Relaxed surfaces of IrAl4Zn2 (Cmcm)

Miller indices refer to the conventional cell with roughly a = 7.4 Å, b = 6.4 Å, c = 9.0 Å. A slab's termination, or an adsorbate's site, needn't be the most stable one. Unless it was free, the lattice is the bulk crystal's, which may come from another functional.

A (111) slab (16 Al, 4 Ir and 8 Zn atoms), relaxed in RPBE with the first 12 atoms held:
28
Lattice="5.0103 0 0 0.7303 10.2812 0 0 0 21.7994" pbc="T T F"
Al 3.255 1.129 9.503
Ir 4.151 3.601 9.683
Al 4.074 8.622 9.9
Zn 1.623 10.108 9.922
Al 5.305 5.928 10.125
Al 1.595 3.263 10.297
Al 1.955 7.74 11.503
Al 3.255 5.075 11.675
Zn 1.927 0.896 11.878
Al 4.486 2.381 11.9
Ir 4.409 7.403 12.116
Al 5.305 9.874 12.296
Al 4.305 7.426 7.32
Al 2.663 9.985 7.291
Zn 2.504 3.106 7.559
Al 5.337 4.813 7.59
Al 0.279 1.896 7.912
Ir 5.124 9.766 7.875
Zn 2.818 5.564 8.455
Zn 1.671 7.741 8.59
Zn 1.879 3.263 13.21
Zn 0.732 5.44 13.345
Ir 3.436 1.237 13.924
Al 3.27 9.108 13.887
Al 3.223 6.191 14.209
Zn 1.046 7.898 14.241
Al 0.887 1.018 14.508
Al 4.255 3.578 14.48

A (111) slab (16 Al, 4 Ir and 8 Zn atoms), relaxed in RPBE with the first 14 atoms held:
28
Lattice="5.0103 0 0 0.7303 10.2812 0 0 0 21.7994" pbc="T T F"
Al 2.663 9.985 6.041
Al 4.305 7.426 6.07
Zn 2.504 3.106 6.309
Al 5.337 4.813 6.34
Ir 5.124 9.766 6.625
Al 0.279 1.896 6.662
Zn 2.818 5.564 7.205
Zn 1.671 7.741 7.34
Al 3.255 1.129 8.253
Ir 4.151 3.601 8.433
Al 4.074 8.622 8.65
Zn 1.623 10.108 8.672
Al 5.305 5.928 8.875
Al 1.595 3.263 9.047
Al 1.919 7.743 10.236
Al 3.139 5.155 10.292
Zn 1.901 0.953 10.589
Al 4.493 2.499 10.689
Ir 4.371 7.399 10.926
Al 5.258 9.892 11.037
Zn 1.895 3.313 11.962
Zn 0.645 5.426 12.125
Al 3.239 9.124 12.617
Ir 3.411 1.253 12.652
Al 3.148 6.129 12.914
Zn 1.044 7.898 12.983
Al 0.868 1.032 13.222
Al 4.24 3.551 13.31

A (111) slab with Cl added as an adsorbate (32 Al, 1 Cl, 8 Ir and 16 Zn atoms), relaxed in RPBE with the first 28 atoms held:
57
Lattice="10.0206 0 0 0.7303 10.2812 0 0 0 21.7994" pbc="T T F"
Al 2.663 9.985 6.041
Al 7.673 9.985 6.041
Al 4.305 7.426 6.07
Al 9.316 7.426 6.07
Zn 2.504 3.106 6.309
Zn 7.514 3.106 6.309
Al 5.337 4.813 6.34
Al 10.348 4.813 6.34
Ir 5.124 9.766 6.625
Ir 10.134 9.766 6.625
Al 0.279 1.896 6.662
Al 5.29 1.896 6.662
Zn 2.818 5.564 7.205
Zn 7.828 5.564 7.205
Zn 1.671 7.741 7.34
Zn 6.681 7.741 7.34
Al 3.255 1.129 8.253
Al 8.266 1.129 8.253
Ir 4.151 3.601 8.433
Ir 9.161 3.601 8.433
Al 4.074 8.622 8.65
Al 9.084 8.622 8.65
Zn 1.623 10.108 8.672
Zn 6.633 10.108 8.672
Al 5.305 5.928 8.875
Al 10.315 5.928 8.875
Al 1.595 3.263 9.047
Al 6.605 3.263 9.047
Al 1.945 7.732 10.212
Al 6.935 7.742 10.197
Al 3.175 5.127 10.311
Al 8.136 5.141 10.316
Zn 1.916 1.002 10.588
Zn 6.918 0.958 10.573
Al 9.509 2.34 10.588
Al 4.514 2.455 10.665
Ir 4.385 7.389 10.904
Ir 9.392 7.385 10.933
Al 10.323 9.832 11.046
Al 5.29 9.873 11.037
Zn 0.736 5.341 11.757
Zn 6.948 3.297 11.989
Zn 1.966 3.302 12.179
Zn 5.707 5.448 12.171
Ir 3.454 1.225 12.644
Ir 8.454 1.214 12.618
Al 3.249 9.102 12.582
Al 8.241 9.136 12.581
Al 3.184 6.083 12.91
Al 8.078 6.328 12.862
Zn 1.091 7.787 12.964
Zn 6.002 7.945 12.973
Al 0.897 0.934 13.224
Al 5.922 1.029 13.239
Al 9.464 3.394 13.209
Al 4.37 3.51 13.299
Cl 8.88 5.108 14.767

A (111) slab with Cl added as an adsorbate (32 Al, 1 Cl, 8 Ir and 16 Zn atoms), relaxed in RPBE with the first 28 atoms held:
57
Lattice="10.0206 0 0 0.7303 10.2812 0 0 0 21.7994" pbc="T T F"
Al 2.663 9.985 6.041
Al 7.673 9.985 6.041
Al 4.305 7.426 6.07
Al 9.316 7.426 6.07
Zn 2.504 3.106 6.309
Zn 7.514 3.106 6.309
Al 5.337 4.813 6.34
Al 10.348 4.813 6.34
Ir 5.124 9.766 6.625
Ir 10.134 9.766 6.625
Al 0.279 1.896 6.662
Al 5.29 1.896 6.662
Zn 2.818 5.564 7.205
Zn 7.828 5.564 7.205
Zn 1.671 7.741 7.34
Zn 6.681 7.741 7.34
Al 3.255 1.129 8.253
Al 8.266 1.129 8.253
Ir 4.151 3.601 8.433
Ir 9.161 3.601 8.433
Al 4.074 8.622 8.65
Al 9.084 8.622 8.65
Zn 1.623 10.108 8.672
Zn 6.633 10.108 8.672
Al 5.305 5.928 8.875
Al 10.315 5.928 8.875
Al 1.595 3.263 9.047
Al 6.605 3.263 9.047
Al 1.942 7.757 10.228
Al 3.129 5.167 10.273
Al 8.149 5.18 10.272
Al 6.928 7.759 10.266
Zn 1.912 0.927 10.594
Zn 6.883 0.957 10.589
Al 4.5 2.499 10.683
Al 9.514 2.513 10.684
Ir 9.412 7.411 10.925
Ir 4.384 7.404 10.951
Al 10.189 9.928 10.952
Al 5.196 9.867 11.071
Zn 1.865 3.32 11.939
Zn 6.93 3.319 11.95
Zn 5.66 5.414 12.082
Zn 0.668 5.491 12.253
Ir 3.409 1.285 12.642
Ir 8.428 1.263 12.635
Al 8.243 9.123 12.598
Al 3.167 6.142 12.899
Al 8.165 6.13 12.89
Zn 1.132 8.053 12.907
Al 3.477 9.093 13.024
Zn 6.105 7.808 13.122
Al 0.88 0.911 13.173
Al 5.88 1.054 13.206
Al 9.272 3.535 13.32
Al 4.217 3.566 13.308
Cl 4.474 8.217 14.974

A (111) slab with Cl added as an adsorbate (32 Al, 1 Cl, 8 Ir and 16 Zn atoms), relaxed in RPBE with the first 28 atoms held:
57
Lattice="10.0206 0 0 0.7303 10.2812 0 0 0 21.7994" pbc="T T F"
Al 2.663 9.985 6.041
Al 7.673 9.985 6.041
Al 4.305 7.426 6.07
Al 9.316 7.426 6.07
Zn 2.504 3.106 6.309
Zn 7.514 3.106 6.309
Al 5.337 4.813 6.34
Al 10.348 4.813 6.34
Ir 5.124 9.766 6.625
Ir 10.134 9.766 6.625
Al 0.279 1.896 6.662
Al 5.29 1.896 6.662
Zn 2.818 5.564 7.205
Zn 7.828 5.564 7.205
Zn 1.671 7.741 7.34
Zn 6.681 7.741 7.34
Al 3.255 1.129 8.253
Al 8.266 1.129 8.253
Ir 4.151 3.601 8.433
Ir 9.161 3.601 8.433
Al 4.074 8.622 8.65
Al 9.084 8.622 8.65
Zn 1.623 10.108 8.672
Zn 6.633 10.108 8.672
Al 5.305 5.928 8.875
Al 10.315 5.928 8.875
Al 1.595 3.263 9.047
Al 6.605 3.263 9.047
Al 8.07 5.232 10.19
Al 1.908 7.751 10.229
Al 6.912 7.779 10.231
Al 3.106 5.184 10.259
Zn 1.905 0.969 10.587
Zn 6.906 1.001 10.583
Al 4.524 2.542 10.708
Al 9.509 2.557 10.721
Ir 4.36 7.402 10.93
Ir 9.376 7.407 10.909
Al 5.252 9.912 11.008
Al 10.255 9.912 10.991
Zn 1.901 3.322 11.977
Zn 7.006 3.381 12.071
Zn 5.62 5.414 12.106
Zn 0.557 5.397 12.214
Ir 3.435 1.262 12.635
Ir 8.454 1.279 12.625
Al 3.263 9.123 12.608
Al 8.258 9.153 12.588
Al 8.125 6.129 12.842
Al 3.109 6.114 12.904
Zn 1.047 7.919 12.952
Zn 6.06 7.92 12.962
Al 0.881 0.95 13.209
Al 5.907 1.048 13.209
Al 4.224 3.548 13.351
Al 9.31 3.448 13.651
Cl 9.728 3.79 15.751

A (111) slab with OH added as an adsorbate (32 Al, 1 H, 8 Ir, 1 O and 16 Zn atoms), relaxed in RPBE with the first 28 atoms held:
58
Lattice="10.0206 0 0 0.7303 10.2812 0 0 0 21.7994" pbc="T T F"
Al 2.663 9.985 6.041
Al 7.673 9.985 6.041
Al 4.305 7.426 6.07
Al 9.316 7.426 6.07
Zn 2.504 3.106 6.309
Zn 7.514 3.106 6.309
Al 5.337 4.813 6.34
Al 10.348 4.813 6.34
Ir 5.124 9.766 6.625
Ir 10.134 9.766 6.625
Al 0.279 1.896 6.662
Al 5.29 1.896 6.662
Zn 2.818 5.564 7.205
Zn 7.828 5.564 7.205
Zn 1.671 7.741 7.34
Zn 6.681 7.741 7.34
Al 3.255 1.129 8.253
Al 8.266 1.129 8.253
Ir 4.151 3.601 8.433
Ir 9.161 3.601 8.433
Al 4.074 8.622 8.65
Al 9.084 8.622 8.65
Zn 1.623 10.108 8.672
Zn 6.633 10.108 8.672
Al 5.305 5.928 8.875
Al 10.315 5.928 8.875
Al 1.595 3.263 9.047
Al 6.605 3.263 9.047
Al 1.932 7.741 10.205
Al 6.96 7.731 10.214
Al 3.118 5.139 10.308
Al 8.208 5.115 10.323
Zn 1.92 0.933 10.574
Zn 6.915 1.045 10.594
Al 4.499 2.357 10.598
Al 9.511 2.432 10.655
Ir 4.388 7.378 10.938
Ir 9.407 7.391 10.909
Al 5.335 9.829 11.071
Al 10.304 9.862 11.063
Zn 5.78 5.295 11.616
Zn 1.909 3.269 11.92
Zn 0.734 5.455 12.15
Zn 6.99 3.356 12.384
Ir 3.446 1.229 12.628
Al 3.252 9.131 12.592
Al 8.221 9.112 12.555
Ir 8.46 1.229 12.653
Al 8.214 6.084 12.909
Al 3.13 6.272 12.867
Zn 6.096 7.732 12.971
Zn 1.039 7.909 12.981
Al 0.915 1.02 13.237
Al 5.901 0.979 13.228
Al 4.414 3.457 13.18
Al 9.441 3.508 13.28
O 3.813 5.004 14.157
H 3.164 4.805 14.856

A (111) slab with OH added as an adsorbate (32 Al, 1 H, 8 Ir, 1 O and 16 Zn atoms), relaxed in RPBE with the first 28 atoms held:
58
Lattice="10.0206 0 0 0.7303 10.2812 0 0 0 21.7994" pbc="T T F"
Al 2.663 9.985 6.041
Al 7.673 9.985 6.041
Al 4.305 7.426 6.07
Al 9.316 7.426 6.07
Zn 2.504 3.106 6.309
Zn 7.514 3.106 6.309
Al 5.337 4.813 6.34
Al 10.348 4.813 6.34
Ir 5.124 9.766 6.625
Ir 10.134 9.766 6.625
Al 0.279 1.896 6.662
Al 5.29 1.896 6.662
Zn 2.818 5.564 7.205
Zn 7.828 5.564 7.205
Zn 1.671 7.741 7.34
Zn 6.681 7.741 7.34
Al 3.255 1.129 8.253
Al 8.266 1.129 8.253
Ir 4.151 3.601 8.433
Ir 9.161 3.601 8.433
Al 4.074 8.622 8.65
Al 9.084 8.622 8.65
Zn 1.623 10.108 8.672
Zn 6.633 10.108 8.672
Al 5.305 5.928 8.875
Al 10.315 5.928 8.875
Al 1.595 3.263 9.047
Al 6.605 3.263 9.047
Al 3.117 5.175 10.25
Al 1.939 7.763 10.23
Al 8.145 5.184 10.273
Al 6.923 7.765 10.288
Zn 1.9 0.936 10.597
Zn 6.883 0.957 10.587
Al 4.496 2.492 10.677
Al 9.514 2.528 10.691
Ir 4.381 7.402 10.943
Ir 9.409 7.415 10.93
Al 10.18 9.933 10.946
Al 5.172 9.875 11.05
Zn 6.918 3.329 11.943
Zn 1.865 3.335 11.952
Zn 5.655 5.434 12.118
Zn 0.638 5.495 12.268
Ir 3.402 1.287 12.644
Ir 8.425 1.268 12.633
Al 8.245 9.126 12.603
Al 3.14 6.111 12.86
Al 8.149 6.154 12.893
Zn 1.149 8.07 12.903
Al 3.519 9.08 13.054
Al 0.879 0.878 13.17
Al 5.877 1.055 13.185
Zn 6.103 7.832 13.167
Al 9.257 3.536 13.324
Al 4.225 3.56 13.304
O 4.491 8.307 14.442
H 4.698 8.887 15.192

A (111) slab (32 Al, 8 Ir and 16 Zn atoms), relaxed in RPBE with the first 28 atoms held:
56
Lattice="10.0206 0 0 0.7303 10.2812 0 0 0 21.7994" pbc="T T F"
Al 2.663 9.985 6.041
Al 7.673 9.985 6.041
Al 4.305 7.426 6.07
Al 9.316 7.426 6.07
Zn 2.504 3.106 6.309
Zn 7.514 3.106 6.309
Al 5.337 4.813 6.34
Al 10.348 4.813 6.34
Ir 5.124 9.766 6.625
Ir 10.134 9.766 6.625
Al 0.279 1.896 6.662
Al 5.29 1.896 6.662
Zn 2.818 5.564 7.205
Zn 7.828 5.564 7.205
Zn 1.671 7.741 7.34
Zn 6.681 7.741 7.34
Al 3.255 1.129 8.253
Al 8.266 1.129 8.253
Ir 4.151 3.601 8.433
Ir 9.161 3.601 8.433
Al 4.074 8.622 8.65
Al 9.084 8.622 8.65
Zn 1.623 10.108 8.672
Zn 6.633 10.108 8.672
Al 5.305 5.928 8.875
Al 10.315 5.928 8.875
Al 1.595 3.263 9.047
Al 6.605 3.263 9.047
Al 1.917 7.746 10.226
Al 6.927 7.747 10.226
Al 3.126 5.167 10.275
Al 8.137 5.168 10.274
Zn 1.903 0.958 10.581
Zn 6.912 0.959 10.581
Al 4.498 2.496 10.682
Al 9.508 2.496 10.682
Ir 4.371 7.4 10.929
Ir 9.381 7.4 10.929
Al 5.258 9.891 11.032
Al 10.267 9.891 11.032
Zn 1.89 3.314 11.948
Zn 6.903 3.315 11.95
Zn 0.64 5.429 12.135
Zn 5.649 5.427 12.133
Ir 3.411 1.258 12.643
Ir 8.421 1.259 12.642
Al 3.239 9.131 12.606
Al 8.247 9.132 12.605
Al 3.14 6.126 12.906
Al 8.151 6.125 12.906
Zn 1.053 7.9 12.977
Zn 6.063 7.896 12.976
Al 0.866 1.031 13.216
Al 5.876 1.033 13.217
Al 9.24 3.55 13.312
Al 4.226 3.55 13.311
